Relaxed surfaces of SrGa2As2 (R-3m)

Miller indices refer to the conventional cell with roughly a = 4.1 Å, c = 25.2 Å. A slab's termination, or an adsorbate's site, needn't be the most stable one. Unless it was free, the lattice is the bulk crystal's, which may come from another functional.

A (10-14) slab (10 As, 10 Ga and 5 Sr atoms), relaxed in r2SCAN+rVV10:
25
Lattice="4.0438 0 0 0 9.7076 0 0 0 28.8466" pbc="T T F"
Sr 0 6.193 8.238
As 2.022 8.482 8.199
Ga 0 2.418 8.325
As 2.022 3.835 8.313
Ga 0 0.062 8.785
Ga 2.022 4.25 10.86
As 0 5.673 11.323
Sr 2.022 8.051 11.294
As 0 0.712 11.35
Ga 2.022 2.097 11.966
Ga 0 5.925 13.847
Sr 0 0 14.423
As 2.022 7.35 14.365
As 2.022 2.358 14.482
Ga 0 3.783 15
Ga 2.022 7.611 16.881
As 0 4.035 17.524
As 0 8.996 17.496
Sr 2.022 1.656 17.553
Ga 2.022 5.458 17.987
Ga 0 9.646 20.061
As 2.022 5.873 20.533
Ga 0 7.289 20.522
As 2.022 1.225 20.648
Sr 0 3.514 20.609

A (1 0 -1 10) slab (12 As, 12 Ga and 6 Sr atoms), relaxed in r2SCAN+rVV10:
30
Lattice="4.0438 0 0 0 14.4465 0 0 0 27.884" pbc="T T F"
As 2.022 5.185 7.643
Ga 0 6.448 8.208
Sr 0 3.03 8.716
Ga 2.022 9.926 9.289
As 2.022 0.954 9.768
As 0 8.176 9.82
Ga 0 14.098 10.344
Sr 2.022 6.009 10.86
As 0 3.803 11.77
As 2.022 10.886 11.942
Ga 0 12.298 11.944
Ga 2.022 2.319 11.967
Sr 0 8.79 12.857
Ga 2.022 0.867 13.921
As 2.022 6.597 13.898
Ga 0 5.091 13.963
As 0 13.807 13.986
Sr 2.022 11.613 15.027
Ga 0 3.638 15.917
Ga 2.022 8.106 15.94
As 0 9.518 15.942
As 2.022 2.154 16.114
Sr 0 14.394 17.024
Ga 2.022 6.306 17.54
As 0 5.004 18.116
As 2.022 12.228 18.064
Ga 0 10.478 18.595
Sr 2.022 2.928 19.168
Ga 2.022 13.955 19.676
As 0 0.772 20.241

A (11-29) slab (14 As, 14 Ga and 7 Sr atoms), relaxed in r2SCAN+rVV10:
35
Lattice="7.004 0 0 -1.1673 10.4512 0 0 0 26.1751" pbc="T T F"
As 1.088 5.467 7.828
Sr 2.4 2.59 8.146
Ga 0.434 8.16 8.084
As 2.302 9.916 8.503
Ga 3.219 5.891 8.857
As 4.719 3.993 9.346
Sr 5.82 1.058 9.703
Ga 3.563 8.12 9.686
Ga 0.025 4.811 9.971
As 5.92 8.682 10.214
As 1.161 2.772 10.942
Ga -0.036 6.727 11.449
Sr 1.193 10.344 11.384
Ga 3.521 3.545 11.544
As 2.333 7.487 11.923
As 4.722 1.56 12.535
Ga 3.482 5.512 12.997
Sr 4.669 9.168 13.088
Ga 0.02 2.373 13.178
As 5.784 6.325 13.64
As 1.169 0.398 14.252
Ga -0.019 4.34 14.631
Ga 3.538 1.157 14.726
Sr 1.142 7.991 14.791
As 2.341 5.113 15.234
As 3.419 9.653 15.961
Ga 3.477 3.073 16.204
Sr 4.686 6.826 16.472
Ga 5.775 10.216 16.49
As 5.787 3.891 16.83
Ga 0.283 1.993 17.319
As 0.033 8.42 17.672
Sr 1.102 5.294 18.03
Ga 1.901 10.175 18.091
As 2.414 2.417 18.348

A (10-17) slab (24 As, 24 Ga and 12 Sr atoms), relaxed in r2SCAN+rVV10:
60
Lattice="8.0875 0 0 -2.0219 11.7986 0 0 0 30.557" pbc="T T F"
Sr 6.06 11.421 7.823
As 4.012 9.445 8.338
As 0.034 9.458 8.332
Ga 2.017 8.082 8.725
Ga 6.072 8.111 8.756
As 0.001 4.535 9.579
As 4.043 4.572 9.58
Ga 2.017 5.95 9.836
Ga 6.071 5.962 9.82
Sr 2.054 2.398 10.285
Sr 6.034 2.404 10.278
As 4.046 0.136 10.746
Ga 0.034 10.433 10.69
Ga 4.01 10.429 10.691
As -0.001 0.133 10.786
As 2.016 7.177 12.144
As 6.072 7.166 12.155
Ga -0.01 8.678 12.364
Ga 4.054 8.67 12.362
Sr 0 4.861 12.702
Sr 4.045 4.883 12.703
Ga 4.046 1.006 13.126
Ga -0.002 1.068 13.192
As 6.054 2.548 13.346
As 2.034 2.543 13.36
As 0 9.579 14.723
As 4.044 9.571 14.723
Ga 2.025 11.097 14.849
Ga 6.063 11.077 14.842
Sr 2.018 7.279 15.274
Sr 6.069 7.273 15.283
Ga 2.025 3.475 15.715
Ga 6.062 3.456 15.708
As 0 4.974 15.834
As 4.043 4.982 15.834
As -0.012 0.21 17.197
As 4.055 0.205 17.211
Ga 2.024 1.685 17.365
Ga 6.063 1.748 17.431
Sr 0 9.691 17.855
Sr 4.043 9.67 17.854
Ga 0.01 5.874 18.193
Ga 4.033 5.882 18.195
As 2.016 7.387 18.402
As 6.071 7.375 18.413
As 2.023 2.621 19.771
As 6.064 2.618 19.811
Ga -0.034 4.119 19.867
Ga 4.078 4.123 19.866
Sr 4.075 0.35 20.279
Sr -0.032 0.355 20.272
Ga 2.016 8.591 20.737
Ga 6.071 8.602 20.721
As -0.001 10.017 20.978
As 4.045 9.98 20.977
Ga 2.015 6.441 21.801
Ga 6.07 6.471 21.832
As -0.034 5.095 22.225
As 4.075 5.108 22.219
Sr 2.028 3.131 22.734

A (01-12) slab (10 As, 10 Ga and 5 Sr atoms), relaxed in r2SCAN+rVV10 with the first 12 atoms held:
25
Lattice="4.0438 0 0 0 8.8253 0 0 0 31.9657" pbc="T T F"
As 0 0.756 12.749
As 2.022 5.29 12.782
Ga 2.022 1.391 14.134
Sr 0 6.972 14.454
Ga 2.022 3.728 14.775
As 2.022 8.655 16.126
As 0 4.363 16.16
Ga 0 0.465 17.511
Sr 2.022 6.046 17.832
Ga 0 2.802 18.152
As 2.022 3.437 19.537
As 0 7.729 19.504
Sr 0 0.231 7.723
Ga 2.022 6.562 7.913
As 2.022 1.714 9.29
As 0 6.162 9.348
Ga 0 2.281 10.68
Sr 2.022 7.948 11.106
Ga 0 4.622 11.399
Ga 2.022 8.463 20.721
Ga 2.022 1.907 21.487
Sr 0 5.043 21.452
As 0 2.192 22.985
As 2.022 7.18 22.988
Ga 0 8.603 23.136

A (1 0 -1 13) slab (24 As, 24 Ga and 12 Sr atoms), relaxed in r2SCAN+rVV10:
60
Lattice="8.0875 0 0 -2.0219 17.399 0 0 0 25.6782" pbc="T T F"
Sr 6.072 17.053 7.844
As -0.001 4.96 8.031
As 4.045 4.991 8.012
Ga 6.069 6.3 8.449
Ga 2.019 6.297 8.451
As 4.009 15.354 8.931
As 0.036 15.356 8.96
Ga 0.003 9.842 9.082
Ga 4.041 9.833 9.081
Sr 2.057 3.022 9.423
Sr 6.031 3.023 9.433
Ga 2.029 14.149 9.703
Ga 6.06 14.201 9.737
As 2.015 8.188 9.86
As 6.072 8.191 9.857
As 4.045 0.997 10.538
As -0.001 1.009 10.554
Ga 4.014 16.931 10.933
Ga 0.03 16.953 10.942
Sr -0.001 6.152 11.169
Sr 4.045 6.173 11.163
Ga 2.025 12.531 11.48
Ga 6.063 12.542 11.465
As 0 11.125 11.596
As 4.044 11.116 11.598
As 2.034 4.034 12.313
As 6.054 4.021 12.333
Ga 4.032 2.497 12.569
Ga 0.012 2.573 12.601
Sr 2.018 9.161 12.839
Sr 6.07 9.166 12.839
Ga -0.012 15.754 13.078
Ga 4.055 15.83 13.11
As 2.033 14.305 13.345
As 6.053 14.293 13.365
As 0 7.202 14.082
As 4.044 7.21 14.08
Ga 2.025 5.784 14.213
Ga 6.063 5.795 14.199
Sr 0.001 12.174 14.509
Sr 4.043 12.153 14.515
Ga -0.03 1.373 14.736
Ga 4.074 1.396 14.745
As 0.001 17.318 15.124
As 4.043 17.33 15.14
As 2.015 10.135 15.821
As 6.072 10.138 15.818
Ga 2.028 4.125 15.941
Ga 6.059 4.178 15.975
Sr 2.056 15.303 16.246
Sr 6.031 15.305 16.255
Ga -0.003 8.484 16.596
Ga 4.046 8.493 16.597
As -0.036 2.97 16.718
As 4.079 2.973 16.748
Ga 2.019 12.027 17.229
Ga 6.068 12.03 17.227
As 0.001 13.366 17.647
As 4.042 13.336 17.666
Sr 2.016 1.273 17.834

A (1 1 -2 21) slab (20 As, 20 Ga and 10 Sr atoms), relaxed in r2SCAN+rVV10:
50
Lattice="7.004 0 0 -1.1673 16.5151 0 0 0 26.2331" pbc="T T F"
As 0.037 3.638 7.732
Ga 1.016 1.603 8.351
As 3.434 1.635 8.547
Sr 6.042 6.401 8.46
As 4.732 9.078 9.204
Sr 2.405 4.53 9.407
Ga 3.384 16.22 9.398
Ga -0.018 13.768 9.495
Ga 2.716 10.55 9.636
As 5.783 16.31 9.638
Ga 0.151 9.485 10.12
As 1.276 7.279 10.244
Sr 5.765 2.789 10.403
As 2.26 14.6 10.798
Ga 3.631 7.765 11.037
Ga 3.51 12.436 11.087
As 4.73 5.539 11.206
Sr 2.252 0.934 11.54
As 5.838 12.915 11.84
Ga 0.063 6.008 12.045
As 1.185 3.76 12.218
Ga -0.031 10.739 12.222
Sr 4.692 15.693 12.598
Ga 3.522 4.241 13.047
As 2.33 11.175 13.015
As 4.674 1.983 13.218
Ga 3.482 8.917 13.186
Sr 1.145 13.981 13.635
Ga 0.031 2.419 14.011
As 5.819 9.398 14.015
Ga -0.063 7.15 14.188
As 1.166 0.243 14.393
Sr 4.752 12.224 14.693
As 2.274 7.619 15.027
Ga 3.494 0.722 15.146
Ga 3.373 5.393 15.196
As 3.577 15.073 15.435
Sr 1.239 10.369 15.83
As 5.728 5.879 15.99
Ga -0.151 3.673 16.113
Ga 4.288 2.608 16.597
As 0.054 13.363 16.595
Ga 5.854 15.906 16.738
Sr 4.599 8.629 16.826
Ga 2.452 13.453 16.835
As 2.272 4.08 17.029
As 3.57 11.523 17.686
Sr 0.962 6.758 17.773
Ga 5.988 11.555 17.882
As -0.037 9.52 18.501
